Relaxed structures: Fm-3m ThSe(100) on P-3m1 HfS2(0001)

9 cells of ThSe(100) on 14 of HfS2(0001), with [011] along [01-10]; the film is strained by +4.8% and −3.6% in the plane and +0.0% along its normal. The learned potential PET-MAD placed the film on the substrate, for up to three pairs of terminations. DFT then relaxed up to 6 Å on each side of the interface, with the rest of the substrate held and the rest of the film rigid, and the same atoms of each slab alone.

The interface (56 Hf, 112 S, 36 Se and 36 Th atoms), relaxed in r2SCAN+rVV10:
240
Lattice="-10.8895 -6.287 0 3.6298 -12.5741 0 0 0 46.08" pbc="T T F"
S -7.261 -14.678 6.745
S -3.631 -14.678 6.745
S -9.076 -11.534 6.745
S -5.446 -11.534 6.745
S -1.817 -11.534 6.745
S 1.813 -11.534 6.745
S -7.261 -8.391 6.745
S -3.631 -8.391 6.745
S -0.002 -8.391 6.745
S -9.076 -5.247 6.745
S -5.446 -5.247 6.745
S -1.817 -5.247 6.745
S -3.631 -2.104 6.745
S -0.002 -2.104 6.745
Hf -5.45 -15.731 8.181
Hf -7.265 -12.588 8.181
Hf -3.635 -12.588 8.181
Hf -0.005 -12.588 8.181
Hf -9.08 -9.444 8.181
Hf -5.45 -9.444 8.181
Hf -1.82 -9.444 8.181
Hf 1.809 -9.444 8.181
Hf -7.265 -6.301 8.181
Hf -3.635 -6.301 8.181
Hf -0.005 -6.301 8.181
Hf -5.45 -3.157 8.181
Hf -1.82 -3.157 8.181
Hf -0.005 -0.014 8.181
S -7.263 -16.773 9.615
S -5.448 -13.629 9.615
S -1.818 -13.629 9.615
S -7.263 -10.486 9.615
S -3.633 -10.486 9.615
S -0.003 -10.486 9.615
S -9.078 -7.342 9.615
S -5.448 -7.342 9.615
S -1.818 -7.342 9.615
S 1.812 -7.342 9.615
S -7.263 -4.199 9.615
S -3.633 -4.199 9.615
S -0.003 -4.199 9.615
S -1.818 -1.055 9.615
S -7.26 -14.67 12.626
S -3.63 -14.67 12.626
S -9.075 -11.526 12.626
S -5.445 -11.526 12.626
S -1.815 -11.526 12.626
S 1.815 -11.526 12.626
S -7.26 -8.383 12.626
S -3.63 -8.383 12.626
S 0 -8.383 12.626
S -9.075 -5.239 12.626
S -5.445 -5.239 12.626
S -1.815 -5.239 12.626
S -3.63 -2.096 12.626
S 0 -2.096 12.626
Hf -5.445 -15.718 14.062
Hf -7.26 -12.574 14.062
Hf -3.63 -12.574 14.062
Hf 0 -12.574 14.062
Hf -9.075 -9.431 14.062
Hf -5.445 -9.431 14.062
Hf -1.815 -9.431 14.062
Hf 1.815 -9.431 14.062
Hf -7.26 -6.287 14.062
Hf -3.63 -6.287 14.062
Hf 0 -6.287 14.062
Hf -5.445 -3.143 14.062
Hf -1.815 -3.144 14.062
Hf 0 0 14.062
S -7.26 -16.765 15.498
S -5.445 -13.622 15.498
S -1.815 -13.622 15.498
S -7.26 -10.478 15.498
S -3.63 -10.478 15.498
S 0 -10.478 15.498
S -9.075 -7.335 15.498
S -5.445 -7.335 15.498
S -1.815 -7.335 15.498
S 1.815 -7.335 15.498
S -7.26 -4.191 15.498
S -3.63 -4.191 15.498
S 0 -4.191 15.498
S -1.815 -1.048 15.498
S -7.26 -14.67 18.512
S -3.63 -14.67 18.512
S -9.075 -11.526 18.512
S -5.445 -11.526 18.512
S -1.815 -11.526 18.512
S 1.815 -11.526 18.512
S -7.26 -8.383 18.512
S -3.63 -8.383 18.512
S 0 -8.383 18.512
S -9.075 -5.239 18.512
S -5.445 -5.239 18.512
S -1.815 -5.239 18.512
S -3.63 -2.096 18.512
S 0 -2.096 18.512
Hf -5.445 -15.718 19.947
Hf -7.26 -12.574 19.947
Hf -3.63 -12.574 19.947
Hf 0 -12.574 19.947
Hf -9.075 -9.431 19.947
Hf -5.445 -9.431 19.947
Hf -1.815 -9.431 19.947
Hf 1.815 -9.431 19.947
Hf -7.26 -6.287 19.947
Hf -3.63 -6.287 19.947
Hf 0 -6.287 19.947
Hf -5.445 -3.143 19.947
Hf -1.815 -3.144 19.947
Hf 0 0 19.947
S -7.26 -16.765 21.383
S -5.445 -13.622 21.383
S -1.815 -13.622 21.383
S -7.26 -10.478 21.383
S -3.63 -10.478 21.383
S 0 -10.478 21.383
S -9.075 -7.335 21.383
S -5.445 -7.335 21.383
S -1.815 -7.335 21.383
S 1.815 -7.335 21.383
S -7.26 -4.191 21.383
S -3.63 -4.191 21.383
S 0 -4.191 21.383
S -1.815 -1.048 21.383
S -3.633 -14.738 24.232
S -5.558 -11.567 24.33
S -3.663 -8.46 24.32
S -5.464 -5.26 24.253
S -5.413 -17.779 24.377
S -1.741 -11.59 24.37
S -9.048 -11.483 24.435
S -7.291 -8.378 24.35
S -1.771 -5.247 24.416
S 0.009 -2.02 24.404
S -7.254 -14.58 24.483
S 0.012 -14.638 24.466
S 1.822 -11.44 24.51
S 0.076 -8.35 24.452
Hf -3.708 -12.644 25.598
Hf -3.675 -6.334 25.627
Hf -5.56 -9.527 25.745
Hf -1.788 -9.455 25.663
Hf -5.495 -3.2 25.723
Hf -7.185 -18.78 25.848
Hf -5.44 -15.679 25.792
Hf -7.245 -6.312 25.752
Hf -1.727 -3.143 25.763
Hf 0.087 -12.55 25.857
Hf -9.093 -9.425 25.859
Hf 0.151 -6.24 25.91
Hf -7.375 -12.514 26.017
Hf 1.888 -9.271 25.975
S -3.619 -10.516 27.128
S -1.922 -13.638 27.238
S -1.84 -7.405 27.188
S -5.337 -13.544 27.28
S -5.38 -7.366 27.301
S -9.02 -7.325 27.283
S -3.668 -4.339 27.251
S -7.228 -4.194 27.304
S -7.181 -16.775 27.356
S -0.064 -10.459 27.397
S -7.213 -10.3 27.437
S -0.142 -4.111 27.379
S -1.811 -1.068 27.413
S 1.703 -7.328 27.546
Th -7.104 -14.593 29.093
Th -9.185 -11.341 29.102
Th -3.667 -12.354 29.244
Th -8.952 -5.363 29.24
Th -5.296 -3.138 29.229
Th -3.334 -6.59 29.347
Se -0.866 -12.973 30.22
Se -3.213 -9.498 30.187
Se -9.442 -8.293 30.247
Se -6.123 -5.838 30.245
Se -4.412 -15.154 30.287
Se -6.449 -11.894 30.282
Se 2.757 -10.847 30.276
Th -6.231 -8.847 30.325
Se -0.36 -7.011 30.295
Se -2.557 -3.89 30.3
Th -0.198 -10.076 30.366
Th -1.595 -1.113 30.397
Th -0.823 -12.9 33.13
Th -6.963 -11.489 33.118
Th 2.395 -10.757 33.134
Th -3.65 -9.337 33.097
Th -9.578 -8.026 33.129
Th 0.366 -7.381 33.083
Th -5.74 -6.002 33.139
Th -4.552 -15.017 33.208
Se -7.524 -14.323 33.247
Se -3.93 -12.215 33.21
Se -8.89 -5.223 33.165
Th -2.157 -3.784 33.155
Se -5.174 -3.147 33.235
Se -6.611 -8.685 33.317
Se -2.716 -6.614 33.304
Se 0.868 -4.558 33.257
Se -0.601 -10.055 33.361
Se -1.567 -1.006 33.399
Se -4.614 -15.01 36.031
Se -0.984 -12.914 36.031
Se -7.033 -11.517 36.031
Se 2.646 -10.819 36.031
Se -3.404 -9.422 36.031
Se -9.453 -8.024 36.031
Se 0.226 -7.326 36.031
Se -5.824 -5.929 36.031
Se -2.194 -3.833 36.031
Th -7.638 -14.312 36.421
Th -4.008 -12.217 36.421
Th -0.378 -10.121 36.421
Th -6.428 -8.724 36.421
Th -2.798 -6.628 36.421
Th -8.848 -5.231 36.421
Th 0.832 -4.533 36.421
Th -5.218 -3.135 36.421
Th -1.588 -1.04 36.421
Th -4.593 -15.047 38.883
Th -0.963 -12.951 38.883
Th -7.013 -11.554 38.883
Th 2.667 -10.855 38.883
Th -3.383 -9.458 38.883
Th -9.432 -8.061 38.883
Th 0.247 -7.363 38.883
Th -5.803 -5.965 38.883
Th -2.173 -3.87 38.883
Se -7.621 -14.348 39.515
Se -3.991 -12.252 39.515
Se -0.361 -10.156 39.515
Se -6.411 -8.759 39.515
Se -2.781 -6.664 39.515
Se -8.831 -5.266 39.515
Se 0.849 -4.568 39.515
Se -5.201 -3.171 39.515
Se -1.571 -1.075 39.515

The strained slab of Fm-3m ThSe(100) alone (36 Se and 36 Th atoms), relaxed in r2SCAN+rVV10:
72
Lattice="-10.8895 -6.287 0 3.6298 -12.5741 0 0 0 23.04" pbc="T T F"
Se -4.681 -15.059 6.72
Se -1.051 -12.963 6.72
Se -7.101 -11.566 6.72
Se 2.579 -10.867 6.72
Se -3.471 -9.47 6.72
Se -9.521 -8.073 6.72
Se 0.159 -7.375 6.72
Se -5.891 -5.977 6.72
Se -2.261 -3.882 6.72
Th -7.706 -14.36 7.4
Th -4.076 -12.264 7.4
Th -0.446 -10.168 7.4
Th -6.496 -8.771 7.4
Th -2.866 -6.676 7.4
Th -8.916 -5.279 7.4
Th 0.764 -4.58 7.4
Th -5.286 -3.183 7.4
Th -1.656 -1.087 7.4
Th -4.699 -15.051 9.859
Th -1.069 -12.955 9.859
Th -7.119 -11.558 9.859
Th 2.56 -10.86 9.859
Th -3.489 -9.463 9.859
Th -9.539 -8.065 9.859
Th 0.14 -7.367 9.859
Th -5.909 -5.97 9.859
Th -2.28 -3.874 9.859
Se -7.727 -14.351 10.308
Se -4.097 -12.256 10.308
Se -0.467 -10.16 10.308
Se -6.517 -8.763 10.308
Se -2.887 -6.667 10.308
Se -8.937 -5.27 10.308
Se 0.743 -4.572 10.308
Se -5.307 -3.175 10.308
Se -1.677 -1.079 10.308
Se -4.7 -15.049 12.886
Se -1.07 -12.954 12.886
Se -7.12 -11.556 12.886
Se 2.56 -10.858 12.886
Se -3.49 -9.461 12.886
Se -9.539 -8.064 12.886
Se 0.14 -7.365 12.886
Se -5.91 -5.968 12.886
Se -2.28 -3.872 12.886
Th -7.724 -14.351 13.276
Th -4.094 -12.256 13.276
Th -0.465 -10.16 13.276
Th -6.514 -8.763 13.276
Th -2.884 -6.667 13.276
Th -8.934 -5.27 13.276
Th 0.745 -4.572 13.276
Th -5.304 -3.175 13.276
Th -1.675 -1.079 13.276
Th -4.679 -15.086 15.738
Th -1.049 -12.99 15.738
Th -7.099 -11.593 15.738
Th 2.581 -10.895 15.738
Th -3.469 -9.497 15.738
Th -9.519 -8.1 15.738
Th 0.161 -7.402 15.738
Th -5.889 -6.005 15.738
Th -2.259 -3.909 15.738
Se -7.707 -14.387 16.37
Se -4.077 -12.291 16.37
Se -0.447 -10.195 16.37
Se -6.497 -8.798 16.37
Se -2.867 -6.703 16.37
Se -8.917 -5.306 16.37
Se 0.762 -4.607 16.37
Se -5.287 -3.21 16.37
Se -1.657 -1.114 16.37
